Relaxed surfaces of Pt4Sb5Bi3 (P-1)

Miller indices refer to the conventional cell with roughly a = 6.6 Å, b = 6.7 Å, c = 13.2 Å, alpha = 90.0°, beta = 90.0°, gamma = 90.0°. A slab's termination, or an adsorbate's site, needn't be the most stable one. Unless it was free, the lattice is the bulk crystal's, which may come from another functional.

A (001) slab with CO added as an adsorbate (6 Bi, 1 C, 1 O, 8 Pt and 10 Sb atoms), relaxed in RPBE with the first 16 atoms held:
26
Lattice="6.7262 0 0 -0.0576 6.7959 0 0 0 26.1166" pbc="T T F"
Bi 2.332 2.729 6.035
Bi 0.989 6.126 6.075
Pt -0.001 1.671 7.218
Pt 3.344 5.081 7.193
Sb 4.194 0.821 7.525
Sb 5.865 4.202 7.527
Sb 2.373 3.673 9.275
Sb 0.845 0.323 9.406
Pt 3.32 1.267 10.055
Pt -0.026 4.597 10.092
Sb 5.771 2.129 10.886
Bi 4.149 5.494 10.873
Bi 2.375 1.289 12.744
Sb 0.753 4.654 12.731
Pt 6.55 2.186 13.525
Pt 3.204 5.516 13.562
Sb 4.138 3.115 14.28
Sb 5.723 6.385 14.313
Sb 0.634 2.8 16.025
Sb 2.398 6.241 16.051
Pt 3.179 1.987 16.466
Pt 6.576 5.423 16.758
Bi 5.527 1.129 17.721
Bi 4.053 4.351 17.682
C 0.415 5.13 18.559
O 0.738 4.977 19.663

A (001) slab (6 Bi, 8 Pt and 10 Sb atoms), relaxed in RPBE with the first 16 atoms held:
24
Lattice="6.7262 0 0 -0.0576 6.7959 0 0 0 26.1166" pbc="T T F"
Bi 2.332 2.729 6.035
Bi 0.989 6.126 6.075
Pt -0.001 1.671 7.218
Pt 3.344 5.081 7.193
Sb 4.194 0.821 7.525
Sb 5.865 4.202 7.527
Sb 2.373 3.673 9.275
Sb 0.845 0.323 9.406
Pt 3.32 1.267 10.055
Pt -0.026 4.597 10.092
Sb 5.771 2.129 10.886
Bi 4.149 5.494 10.873
Bi 2.375 1.289 12.744
Sb 0.753 4.654 12.731
Pt 6.55 2.186 13.525
Pt 3.204 5.516 13.562
Sb 5.679 6.461 14.222
Sb 4.15 3.111 14.342
Sb 0.663 2.581 16.088
Sb 2.332 5.962 16.093
Pt 3.188 1.701 16.42
Pt 6.527 5.11 16.403
Bi 5.539 0.655 17.541
Bi 4.194 4.05 17.581
